Relaxed structures: ZrTiAg

Films of ZrTiAg were cut with (100) or (110) faces. Each has the bulk's composition, and bare surfaces. The in-plane lattice was held at the bulk's, and all atoms relaxed.

ZrTiAg (I4mm), relaxed in PBEsol:
{"group": "I4mm", "cell": {"a": 3.09, "c": 11.659}, "sites": [["Ag", "2a", 0, 0, 0.316], ["Ti", "2a", 0, 0, 0.6664], ["Zr", "2a", 0, 0, 0.9986]]}

ZrTiAg (I4mm), relaxed in r2SCAN+SOC:
{"group": "I4mm", "cell": {"a": 3.128, "c": 11.739}, "sites": [["Ag", "2a", 0, 0, 0.3155], ["Ti", "2a", 0, 0, 0.6664], ["Zr", "2a", 0, 0, 0.999]]}

The (100) surface of ZrTiAg (I4mm), 9.3 Å film, relaxed in r2SCAN:
18
Lattice="11.7459 0 0 0 3.1273 0 0 0 20.7169" pbc="T T F"
Ag 9.467 1.564 6.342
Ti 1.728 1.564 6.626
Zr 6.212 1.564 6.561
Ag 3.856 0 7.759
Zr 11.473 0 7.992
Ti 8.006 0 8.144
Ti 1.856 1.564 9.372
Zr 5.919 1.564 9.578
Ag 9.54 1.564 9.919
Ag 3.667 0 10.798
Zr 0.046 0 11.139
Ti 7.729 0 11.345
Ti 2.133 1.564 12.573
Zr 5.6 1.564 12.725
Ag 9.729 1.564 12.958
Ti 7.601 0 14.091
Zr 0.339 0 14.155
Ag 3.594 0 14.375

The (100) surface of ZrTiAg (I4mm), 9.3 Å film, relaxed in PBEsol:
18
Lattice="11.6591 0 0 0 3.0902 0 0 0 20.7169" pbc="T T F"
Ag 9.401 1.545 6.381
Zr 6.194 1.545 6.612
Ti 1.678 1.545 6.683
Ag 3.837 0 7.79
Zr 11.352 0 8.036
Ti 7.968 0 8.18
Ti 1.841 1.545 9.36
Zr 5.881 1.545 9.577
Ag 9.476 1.545 9.952
Ag 3.646 0 10.765
Zr 0.051 0 11.14
Ti 7.67 0 11.357
Ti 2.138 1.545 12.537
Zr 5.523 1.545 12.681
Ag 9.667 1.545 12.927
Ti 7.507 0 14.033
Zr 0.365 0 14.105
Ag 3.572 0 14.335

The (100) surface of ZrTiAg (I4mm), 9.3 Å film, relaxed in r2SCAN+SOC:
18
Lattice="11.7388 0 0 0 3.1275 0 0 0 20.7169" pbc="T T F"
Ag 9.461 1.564 6.342
Ti 1.729 1.564 6.624
Zr 6.207 1.564 6.561
Ag 3.853 0 7.76
Zr 11.465 0 7.991
Ti 8.002 0 8.144
Ti 1.856 1.564 9.371
Zr 5.915 1.564 9.578
Ag 9.534 1.564 9.92
Ag 3.665 0 10.797
Zr 0.046 0 11.139
Ti 7.725 0 11.346
Ti 2.133 1.564 12.573
Zr 5.595 1.564 12.726
Ag 9.723 1.564 12.957
Ti 7.598 0 14.093
Zr 0.338 0 14.156
Ag 3.591 0 14.375

The (110) surface of ZrTiAg (I4mm), 8.7 Å film, relaxed in r2SCAN:
12
Lattice="6.2755 -0.016 0 -1.5479 4.143 0 0 0 19.548" pbc="T T F"
Zr 5.494 2.053 6.435
Ag 2.049 0.766 6.569
Ti 2.844 3.423 6.661
Zr 0.061 0.023 8.609
Ti 3.735 1.395 8.663
Ag 1.193 2.807 8.715
Ag 1.967 0.735 10.833
Zr -0.713 2.094 10.939
Ti 2.961 3.467 10.885
Ti 3.618 1.352 12.887
Ag 1.275 2.837 12.979
Zr 4.72 4.124 13.113

The (110) surface of ZrTiAg (I4mm), 8.7 Å film, relaxed in PBEsol:
12
Lattice="6.2256 -0.0066 0 -1.5295 4.0938 0 0 0 19.548" pbc="T T F"
Zr -0.761 2.048 6.482
Ag 2.021 0.755 6.602
Ti 2.837 3.392 6.677
Zr 0.054 0.02 8.627
Ti 3.7 1.382 8.664
Ag 1.193 2.778 8.73
Ag 1.958 0.731 10.818
Zr -0.71 2.067 10.921
Ti 2.935 3.429 10.884
Ti 3.602 1.346 12.871
Ag 1.256 2.802 12.946
Zr 0.004 0.002 13.066

The (110) surface of ZrTiAg (I4mm), 8.7 Å film, relaxed in r2SCAN+SOC:
12
Lattice="6.2722 -0.0174 0 -1.548 4.1433 0 0 0 19.548" pbc="T T F"
Zr 5.491 2.052 6.435
Ag 2.048 0.765 6.572
Ti 2.841 3.422 6.66
Zr 0.061 0.023 8.609
Ti 3.732 1.394 8.664
Ag 1.192 2.806 8.715
Ag 1.966 0.735 10.833
Zr -0.713 2.095 10.939
Ti 2.958 3.466 10.884
Ti 3.615 1.351 12.888
Ag 1.274 2.837 12.976
Zr 4.717 4.123 13.113
